Relaxed structures from a DFT study of Co on Al's site at the coherent twin boundary on (111) in Al3Sc (Pm-3m)

They can include metastable forms and reference structures, such as a clean host or a free molecule. Learned potentials proposed many of the starting structures, and made any amorphous part.

A guest at one site (Al125CoSc42, net moment 1.5 μB), relaxed in r2SCAN:
168
Lattice="8.6692 -5.0052 0 0 10.0104 0 0 0 32.9508" pbc="T T T"
Al 1.448 -0.831 1.245
Al 4.339 -0.833 1.242
Al 7.215 -0.823 1.237
Al 0.004 1.669 1.245
Sc 2.882 1.664 1.223
Sc 8.665 1.674 1.24
Al 1.448 4.174 1.242
Al 7.233 4.176 1.235
Al 2.895 6.659 1.237
Sc 5.783 6.667 1.24
Al 5.734 1.711 1.328
Al 4.349 4.111 1.328
Al 7.228 -2.516 3.594
Sc 0 0 3.603
Sc 5.789 -0.019 3.603
Al 8.668 0.003 3.595
Al 2.931 0.088 3.601
Al 1.541 2.494 3.601
Co 4.337 2.504 3.592
Al 7.127 2.509 3.588
Al 5.736 4.917 3.588
Sc 2.879 5.023 3.603
Al 1.435 7.517 3.594
Al 4.337 7.505 3.595
Al 5.774 -1.658 5.947
Al 1.433 0.827 5.948
Al 7.22 0.83 5.941
Al 4.32 0.896 5.855
Al 2.936 3.294 5.855
Al 8.663 3.331 5.936
Al 1.451 5.83 5.947
Al 4.329 5.838 5.941
Al 7.216 5.837 5.936
Sc 2.887 -1.661 5.955
Sc 0.005 3.331 5.955
Sc 5.782 3.338 5.976
Al 1.376 -0.794 8.283
Al 4.403 -0.788 8.274
Al 7.153 -0.798 8.288
Al 0 1.588 8.283
Al 5.774 1.576 8.272
Sc 2.892 1.669 8.272
Sc 8.666 1.664 8.284
Al 1.52 4.207 8.274
Al 4.252 4.212 8.272
Al 7.301 4.215 8.281
Al 2.885 6.593 8.288
Sc 5.774 6.673 8.284
Al 7.223 -4.171 10.627
Al 5.777 -1.669 10.626
Sc 8.668 -1.668 10.616
Al 1.446 0.835 10.623
Al 4.334 0.834 10.623
Al 7.223 0.835 10.627
Al 2.889 3.337 10.623
Sc 5.779 3.336 10.603
Al 1.443 5.838 10.626
Al 4.335 5.838 10.627
Al -0.001 8.341 10.627
Sc 2.889 8.341 10.616
Al 7.221 -2.504 12.982
Sc 0 0 12.974
Al 2.889 0.002 12.982
Sc 5.778 -0.001 12.975
Al 8.668 0.003 12.982
Al 1.447 2.501 12.982
Al 4.332 2.501 12.979
Al 7.224 2.503 12.98
Sc 2.888 5.004 12.975
Al 5.779 5.005 12.98
Al 1.442 7.506 12.982
Al 4.336 7.505 12.982
Sc 5.779 -3.337 15.347
Al 1.443 -0.834 15.345
Al 4.335 -0.834 15.345
Al 7.222 -0.833 15.345
Al 0 1.666 15.345
Sc 2.889 1.668 15.348
Al 5.779 1.667 15.344
Al 1.445 4.171 15.345
Al 4.333 4.171 15.344
Al 7.225 4.171 15.344
Sc -0.001 6.673 15.347
Al 2.889 6.671 15.345
Al 7.225 -4.172 17.707
Sc 2.89 -1.668 17.706
Al 5.78 -1.667 17.707
Al 1.443 0.833 17.708
Al 4.336 0.834 17.708
Al 7.223 0.834 17.708
Sc 0 3.337 17.706
Al 2.89 3.338 17.708
Sc 5.779 3.337 17.704
Al 1.446 5.839 17.707
Al 4.334 5.839 17.708
Al 0 8.343 17.707
Al 4.334 -2.501 20.071
Al 7.227 -2.502 20.07
Sc 0.001 0 20.078
Al 2.891 -0.001 20.071
Sc 5.781 0 20.078
Al 1.444 2.504 20.071
Al 4.337 2.504 20.07
Al 7.223 2.504 20.07
Al 0.001 5.004 20.071
Sc 2.89 5.006 20.078
Al 5.78 5.004 20.07
Al 1.447 7.51 20.07
Sc 5.781 -3.336 22.44
Al 1.447 -0.834 22.425
Al 4.335 -0.834 22.425
Al 7.227 -0.834 22.424
Al 0.001 1.671 22.425
Sc 2.891 1.669 22.441
Al 5.781 1.671 22.425
Al 1.445 4.171 22.425
Al 4.338 4.171 22.425
Al 7.224 4.171 22.425
Sc 0.001 6.674 22.44
Al 2.891 6.676 22.424
Al 7.298 -4.212 24.771
Sc 2.892 -1.668 24.771
Al 5.781 -1.584 24.771
Al 1.374 0.793 24.771
Al 4.409 0.793 24.771
Al 7.154 0.793 24.772
Sc 0.002 3.338 24.771
Sc 5.781 3.338 24.771
Al 2.891 3.422 24.771
Al 1.519 5.799 24.771
Al 4.264 5.799 24.772
Al 0.001 8.427 24.771
Sc 5.782 -3.336 27.101
Al 1.448 -0.834 27.117
Al 4.335 -0.834 27.119
Al 7.227 -0.833 27.118
Al 0.002 1.671 27.117
Sc 2.891 1.669 27.101
Al 5.781 1.671 27.12
Al 1.445 4.171 27.119
Al 4.338 4.17 27.12
Al 7.224 4.171 27.118
Sc 0.002 6.675 27.101
Al 2.892 6.675 27.118
Al 4.337 -2.504 29.474
Al 7.227 -2.5 29.471
Sc 0.001 0.001 29.462
Al 2.891 -0.002 29.473
Sc 5.781 0.002 29.466
Al 1.444 2.505 29.473
Al 4.338 2.505 29.474
Al 7.224 2.504 29.474
Al 0 5.008 29.474
Sc 2.892 5.005 29.466
Al 5.781 5.004 29.474
Al 1.448 7.508 29.471
Sc 2.893 -1.671 31.836
Al 5.781 -1.672 31.829
Al 1.442 0.833 31.831
Al 4.341 0.835 31.843
Al 7.216 0.84 31.843
Sc -0.001 3.341 31.836
Al 2.894 3.342 31.843
Sc 5.778 3.336 31.842
Al 8.668 3.337 31.833
Al 1.442 5.842 31.829
Al 4.335 5.83 31.843
Al 7.224 5.838 31.833

A guest at one site (Al125CoSc42, net moment 1.3 μB), relaxed in r2SCAN:
168
Lattice="8.6692 -5.0052 0 0 10.0104 0 0 0 32.9508" pbc="T T T"
Al 1.442 -0.833 1.242
Al 4.332 -0.835 1.245
Al 7.222 -0.833 1.242
Al -0.001 1.671 1.245
Sc 2.888 1.671 1.242
Al 5.777 1.668 1.243
Sc 8.668 1.669 1.237
Al 1.444 4.172 1.244
Al 4.333 4.172 1.243
Al 7.224 4.173 1.243
Al 2.888 6.674 1.244
Sc 5.777 6.674 1.242
Al 7.229 -2.498 3.603
Sc 0 0.003 3.61
Al 2.888 -0.006 3.603
Sc 5.777 -0.001 3.61
Al 1.453 2.507 3.616
Al 4.326 2.501 3.612
Al 7.227 2.501 3.601
Al 0.002 5.006 3.605
Sc 2.891 5.004 3.611
Al 5.776 5.013 3.612
Al 1.445 7.506 3.605
Al 4.335 7.498 3.616
Al 1.449 5.837 5.95
Al 7.225 -4.165 5.951
Al 5.776 -1.677 5.95
Al 1.451 0.841 5.95
Al 4.33 0.83 5.951
Al 7.222 0.84 5.96
Sc 0.009 3.347 5.988
Sc 5.779 3.337 5.957
Al 8.663 3.336 5.96
Al 2.938 3.373 6.033
Al 4.327 5.78 6.033
Sc 2.885 8.33 5.988
Al 8.662 -3.431 8.292
Sc 5.791 -3.32 8.292
Al 4.412 -0.781 8.292
Al 7.15 -0.773 8.292
Sc 2.881 1.65 8.292
Al 5.74 1.664 8.292
Al 1.646 4.208 8.292
Co 4.325 4.176 8.292
Al 7.209 4.208 8.292
Al 2.959 6.481 8.292
Sc 0.031 6.656 8.292
Al 1.354 9.21 8.292
Al 7.225 -4.165 10.632
Al 5.776 -1.677 10.633
Al 1.451 0.841 10.633
Al 4.33 0.83 10.632
Al 7.222 0.84 10.623
Sc 0.009 3.347 10.595
Sc 5.779 3.337 10.626
Al 8.663 3.336 10.623
Al 2.938 3.373 10.55
Al 1.449 5.837 10.633
Al 4.327 5.78 10.55
Sc 2.885 8.33 10.595
Al 7.229 -2.498 12.98
Sc 0 0.003 12.973
Al 2.888 -0.006 12.98
Sc 5.777 -0.001 12.973
Al 1.453 2.507 12.967
Al 4.326 2.501 12.971
Al 7.227 2.501 12.982
Al 0.002 5.006 12.979
Sc 2.891 5.004 12.972
Al 5.776 5.013 12.971
Al 1.445 7.506 12.979
Al 4.335 7.498 12.967
Al 1.442 -0.833 15.341
Al 4.332 -0.835 15.338
Al 7.222 -0.833 15.341
Al -0.001 1.671 15.338
Sc 2.888 1.671 15.341
Al 5.777 1.668 15.34
Sc 8.668 1.669 15.346
Al 1.444 4.172 15.339
Al 4.333 4.172 15.34
Al 7.224 4.173 15.34
Al 2.888 6.674 15.339
Sc 5.777 6.674 15.341
Al 7.223 -4.17 17.702
Sc 2.887 -1.667 17.701
Al 5.777 -1.667 17.703
Sc 8.667 -1.667 17.701
Al 1.442 0.836 17.703
Al 4.333 0.835 17.702
Al 7.221 0.835 17.704
Al 2.888 3.339 17.701
Sc 5.778 3.338 17.703
Al 8.667 3.339 17.704
Al 1.444 5.84 17.703
Al 4.332 5.839 17.701
Sc 8.667 -5.004 20.074
Al 4.331 -2.5 20.065
Al 7.223 -2.501 20.065
Al 2.888 0 20.065
Sc 5.777 0.001 20.074
Al 8.667 0 20.065
Al 1.441 2.505 20.065
Al 4.334 2.505 20.066
Al 7.22 2.505 20.066
Sc 2.888 5.006 20.073
Al 5.777 5.005 20.066
Al 1.443 7.51 20.065
Sc 5.777 -3.336 22.435
Al 8.667 -3.334 22.42
Al 1.444 -0.834 22.42
Al 4.331 -0.834 22.42
Al 7.223 -0.834 22.42
Sc 2.887 1.67 22.435
Al 5.778 1.671 22.42
Sc 8.667 1.669 22.436
Al 1.441 4.171 22.42
Al 4.334 4.171 22.42
Al 7.221 4.171 22.42
Al 2.888 6.676 22.42
Al 7.294 -4.212 24.767
Sc 2.887 -1.667 24.767
Sc 8.667 -1.667 24.767
Al 5.777 -1.584 24.767
Al 1.371 0.794 24.767
Al 4.405 0.794 24.767
Al 7.15 0.794 24.767
Sc 5.778 3.338 24.767
Al 2.888 3.421 24.767
Al 8.667 3.421 24.767
Al 1.516 5.799 24.767
Al 4.26 5.799 24.767
Sc 5.777 -3.336 27.099
Al 8.667 -3.334 27.114
Al 1.444 -0.834 27.114
Al 4.331 -0.834 27.114
Al 7.223 -0.834 27.114
Sc 2.887 1.67 27.099
Al 5.778 1.671 27.114
Sc 8.667 1.669 27.098
Al 1.441 4.171 27.114
Al 4.334 4.171 27.114
Al 7.221 4.171 27.114
Al 2.888 6.676 27.114
Sc 8.667 -5.004 29.46
Al 4.331 -2.5 29.469
Al 7.223 -2.501 29.469
Al 2.888 0 29.469
Sc 5.777 0.001 29.46
Al 8.667 0 29.469
Al 1.441 2.505 29.469
Al 4.334 2.505 29.468
Al 7.22 2.505 29.468
Sc 2.888 5.006 29.461
Al 5.777 5.005 29.468
Al 1.443 7.51 29.469
Al 7.223 -4.17 31.831
Sc 2.887 -1.667 31.833
Al 5.777 -1.667 31.831
Sc 8.667 -1.667 31.833
Al 1.442 0.836 31.831
Al 4.333 0.835 31.831
Al 7.221 0.835 31.83
Al 2.888 3.339 31.832
Sc 5.778 3.338 31.831
Al 8.667 3.339 31.83
Al 1.444 5.84 31.831
Al 4.332 5.839 31.832

A guest at one site (Al125CoSc42, net moment 1.7 μB), relaxed in r2SCAN:
168
Lattice="8.6692 -5.0052 0 0 10.0104 0 0 0 32.9508" pbc="T T T"
Sc 5.779 -3.332 1.237
Al 7.219 -0.83 1.24
Sc 2.888 1.667 1.248
Al 5.778 1.667 1.241
Al 4.333 4.171 1.241
Al 7.225 4.171 1.241
Sc 0.003 6.671 1.237
Al 2.89 6.667 1.24
Al 1.449 -0.833 1.251
Al 4.326 -0.829 1.251
Al 0.003 1.671 1.251
Al 1.445 4.161 1.251
Al 4.329 -2.497 3.596
Al 7.225 -2.5 3.599
Sc 5.772 0.007 3.61
Al 4.345 2.508 3.592
Al 7.231 2.506 3.603
Al 0.002 4.997 3.596
Sc 2.892 4.996 3.61
Al 5.785 5.01 3.603
Sc 8.664 5.002 3.593
Al 1.447 7.507 3.599
Al 2.843 0.04 3.689
Al 1.456 2.442 3.689
Al 5.78 -1.67 5.945
Al 4.247 0.84 5.941
Al 7.218 0.846 5.946
Al 2.851 3.258 5.941
Al 1.444 5.84 5.945
Al 4.342 5.828 5.946
Al 7.314 -4.176 5.953
Sc 8.658 -1.648 5.965
Co 1.443 0.833 5.974
Sc 5.781 3.338 5.963
Sc 2.901 8.322 5.965
Al 0.041 8.422 5.953
Al 1.386 -0.75 8.211
Al 0.043 1.575 8.211
Al 4.409 -0.793 8.285
Al 7.153 -0.793 8.286
Al 5.774 1.586 8.281
Sc 2.892 1.669 8.296
Sc 8.666 1.677 8.281
Al 1.517 4.215 8.285
Al 4.261 4.207 8.281
Al 7.288 4.208 8.298
Al 2.89 6.591 8.286
Sc 5.786 6.667 8.281
Al 7.231 -4.174 10.615
Sc 2.886 -1.663 10.603
Al 5.782 -1.672 10.623
Al 1.438 0.83 10.614
Al 4.334 0.836 10.632
Al 7.224 0.832 10.626
Sc 0.002 3.331 10.603
Al 2.891 3.336 10.632
Sc 5.777 3.336 10.62
Al 1.443 5.843 10.623
Al 4.332 5.84 10.626
Al 0.001 8.349 10.615
Al 4.335 -2.503 12.979
Al 7.224 -2.504 12.98
Sc 0 0 12.97
Al 2.889 0.001 12.978
Sc 5.78 -0.001 12.975
Al 1.445 2.502 12.978
Al 4.335 2.503 12.984
Al 7.228 2.501 12.98
Al 0 5.006 12.979
Sc 2.889 5.006 12.975
Al 5.78 5.009 12.98
Al 1.443 7.509 12.98
Sc 5.779 -3.336 15.347
Al 1.444 -0.834 15.342
Al 4.334 -0.834 15.343
Al 7.223 -0.834 15.343
Al 0 1.667 15.342
Sc 2.89 1.668 15.346
Al 5.779 1.667 15.344
Al 1.445 4.171 15.343
Al 4.334 4.171 15.344
Al 7.226 4.172 15.343
Sc 0 6.673 15.347
Al 2.889 6.673 15.343
Al 7.225 -4.172 17.705
Sc 2.889 -1.669 17.703
Al 5.779 -1.667 17.706
Al 1.443 0.833 17.705
Al 4.334 0.833 17.706
Al 7.223 0.833 17.706
Sc -0.001 3.337 17.703
Al 2.889 3.337 17.706
Sc 5.779 3.337 17.704
Al 1.445 5.838 17.706
Al 4.333 5.839 17.706
Al 0 8.343 17.705
Al 4.332 -2.501 20.068
Al 7.225 -2.502 20.068
Al 2.889 -0.002 20.068
Sc 5.779 0 20.076
Al 1.443 2.503 20.068
Al 4.335 2.503 20.068
Al 7.222 2.503 20.068
Al 0 5.002 20.068
Sc 2.889 5.005 20.076
Al 5.779 5.003 20.068
Sc 8.668 5.005 20.076
Al 1.446 7.508 20.068
Al 1.445 -0.835 22.422
Al 4.332 -0.835 22.422
Al 7.225 -0.836 22.422
Al -0.001 1.669 22.422
Sc 2.889 1.668 22.438
Al 5.779 1.669 22.422
Sc 8.668 1.668 22.438
Al 1.443 4.17 22.422
Al 4.335 4.17 22.422
Al 7.222 4.17 22.422
Al 2.889 6.675 22.422
Sc 5.779 6.673 22.438
Al 7.297 -4.213 24.769
Sc 2.89 -1.668 24.769
Al 5.779 -1.585 24.769
Al 1.372 0.792 24.769
Al 4.406 0.792 24.769
Al 7.152 0.792 24.769
Sc 0 3.337 24.769
Sc 5.778 3.336 24.768
Al 2.889 3.42 24.769
Al 1.517 5.798 24.769
Al 4.262 5.798 24.769
Al 0 8.426 24.769
Sc 5.78 -3.337 27.099
Al 1.446 -0.835 27.115
Al 4.333 -0.835 27.116
Al 7.226 -0.835 27.116
Al 0 1.67 27.115
Sc 2.89 1.668 27.1
Al 5.78 1.67 27.116
Al 1.443 4.17 27.116
Al 4.336 4.17 27.116
Al 7.224 4.17 27.115
Sc 0 6.674 27.099
Al 2.89 6.676 27.116
Al 4.333 -2.501 29.469
Al 7.226 -2.502 29.47
Sc 0 0 29.46
Al 2.889 -0.001 29.472
Sc 5.78 0.001 29.462
Al 1.443 2.503 29.472
Al 4.335 2.503 29.471
Al 7.223 2.504 29.468
Al 0.001 5.003 29.469
Sc 2.891 5.005 29.462
Al 5.78 5.004 29.468
Al 1.446 7.509 29.47
Al 7.226 -4.17 31.832
Sc 2.89 -1.668 31.836
Al 5.778 -1.664 31.833
Al 1.445 0.834 31.835
Al 4.335 0.834 31.834
Al 7.225 0.834 31.829
Sc 0 3.337 31.836
Al 2.89 3.337 31.834
Sc 5.781 3.337 31.831
Al 1.448 5.836 31.833
Al 4.335 5.84 31.829
Al 0.001 8.343 31.832

A guest at one site (Al125CoSc42, net moment 1.5 μB), relaxed in r2SCAN:
168
Lattice="8.6692 -5.0052 0 0 10.0104 0 0 0 32.9508" pbc="T T T"
Al 8.624 -3.43 1.225
Sc 5.768 -3.319 1.232
Al 4.328 -0.822 1.233
Al 7.222 -0.835 1.234
Sc 2.889 1.668 1.231
Al 5.821 1.757 1.243
Al 1.453 4.159 1.233
Al 4.432 4.163 1.243
Co 7.221 4.169 1.227
Sc 0.009 6.655 1.232
Al 2.888 6.672 1.234
Al 1.342 9.184 1.225
Al 7.21 2.561 3.503
Al 5.823 4.964 3.503
Al 7.22 -2.505 3.586
Sc 0.006 0.003 3.611
Al 2.884 -0.001 3.583
Sc 5.775 0.005 3.594
Al 8.664 0.012 3.592
Al 1.441 2.498 3.583
Al 4.321 2.495 3.595
Sc 2.892 4.999 3.594
Al 1.44 7.505 3.586
Al 4.342 7.497 3.592
Al 5.778 -1.665 5.942
Al 1.445 0.834 5.94
Al 4.332 0.835 5.939
Al 7.224 0.844 5.93
Al 2.889 3.334 5.939
Sc 5.78 3.337 5.945
Al 8.665 3.332 5.93
Al 1.447 5.836 5.942
Al 4.343 5.834 5.93
Al 7.218 5.838 5.93
Sc 8.665 -1.667 5.954
Sc 2.889 8.338 5.954
Al 8.667 -3.421 8.283
Al 4.405 -0.794 8.285
Al 7.151 -0.791 8.282
Al 5.778 1.588 8.281
Sc 2.888 1.667 8.287
Sc 8.667 1.669 8.282
Al 1.515 4.212 8.285
Al 4.264 4.21 8.281
Al 7.293 4.211 8.282
Al 2.89 6.588 8.282
Sc 5.779 6.671 8.282
Al 1.371 9.217 8.283
Al 7.223 -4.171 10.629
Al 5.779 -1.67 10.629
Sc 8.668 -1.669 10.614
Al 1.445 0.834 10.63
Al 4.334 0.834 10.63
Al 7.224 0.834 10.629
Al 2.889 3.336 10.63
Sc 5.779 3.336 10.616
Al 1.443 5.84 10.629
Al 4.335 5.839 10.629
Al -0.001 8.341 10.629
Sc 2.889 8.341 10.614
Al 4.337 -2.503 12.984
Al 7.223 -2.503 12.985
Sc 0 0 12.977
Al 2.89 0.002 12.985
Sc 5.78 0 12.976
Al 1.446 2.502 12.985
Al 4.333 2.502 12.985
Al 7.225 2.502 12.985
Al 0 5.008 12.984
Sc 2.89 5.006 12.976
Al 5.779 5.006 12.985
Al 1.444 7.507 12.985
Sc 5.781 -3.336 15.35
Al 1.445 -0.833 15.347
Al 4.337 -0.833 15.347
Al 7.224 -0.833 15.347
Al 0.001 1.668 15.347
Al 5.78 1.667 15.347
Al 1.447 4.172 15.347
Al 4.334 4.172 15.347
Al 7.226 4.172 15.347
Sc 0.001 6.674 15.35
Al 2.89 6.673 15.347
Sc 2.89 1.669 15.351
Al 7.226 -4.171 17.71
Sc 2.891 -1.668 17.707
Al 5.781 -1.666 17.71
Al 1.445 0.834 17.71
Al 4.337 0.834 17.71
Al 7.224 0.834 17.71
Sc 0.001 3.337 17.707
Al 2.891 3.339 17.71
Sc 5.78 3.337 17.708
Al 1.447 5.839 17.71
Al 4.334 5.839 17.71
Al 0.001 8.344 17.71
Al 4.334 -2.502 20.073
Al 7.227 -2.501 20.073
Sc 0.001 0.001 20.081
Al 2.891 -0.001 20.073
Sc 5.781 0.001 20.08
Al 1.445 2.504 20.073
Al 4.337 2.504 20.073
Al 7.224 2.504 20.073
Al 0.001 5.004 20.073
Sc 2.891 5.006 20.08
Al 5.78 5.004 20.073
Al 1.447 7.509 20.073
Sc 5.78 -3.336 22.443
Al 1.447 -0.835 22.427
Al 4.334 -0.835 22.426
Al 7.226 -0.834 22.426
Al 0.001 1.67 22.427
Sc 2.89 1.668 22.443
Al 5.78 1.67 22.427
Al 1.444 4.171 22.426
Al 4.337 4.17 22.427
Al 7.223 4.17 22.427
Sc 0.001 6.674 22.443
Al 2.891 6.675 22.426
Al 7.297 -4.212 24.775
Sc 2.891 -1.667 24.771
Al 5.781 -1.586 24.774
Al 1.373 0.793 24.774
Al 4.409 0.793 24.773
Al 7.154 0.793 24.774
Sc 0.002 3.337 24.771
Sc 5.78 3.337 24.772
Al 2.891 3.421 24.773
Al 1.517 5.799 24.774
Al 4.263 5.799 24.774
Al 0.001 8.425 24.775
Sc 5.782 -3.337 27.108
Al 1.448 -0.835 27.121
Al 4.336 -0.835 27.118
Al 7.229 -0.838 27.121
Al 0.001 1.671 27.121
Sc 2.891 1.669 27.101
Al 5.781 1.669 27.119
Al 1.444 4.172 27.118
Al 4.336 4.171 27.119
Al 7.224 4.171 27.121
Sc 0.001 6.676 27.108
Al 2.889 6.679 27.121
Al 4.329 -2.497 29.469
Al 7.227 -2.51 29.482
Al 2.889 -0.002 29.472
Sc 5.783 -0.002 29.464
Al 1.443 2.503 29.472
Al 4.334 2.502 29.471
Al 7.229 2.504 29.482
Al 0.002 4.998 29.469
Sc 2.89 5.01 29.464
Al 5.783 5.008 29.482
Sc 8.667 5.004 29.471
Al 1.439 7.514 29.482
Sc 2.885 -1.662 31.835
Al 5.784 -1.678 31.827
Al 1.454 0.839 31.823
Al 4.339 0.837 31.836
Al 7.226 0.834 31.832
Sc 0.003 3.33 31.835
Al 2.894 3.34 31.836
Sc 5.773 3.333 31.818
Al 1.439 5.848 31.827
Al 4.335 5.841 31.832
Al 8.626 3.378 31.914
Al 7.238 5.781 31.914
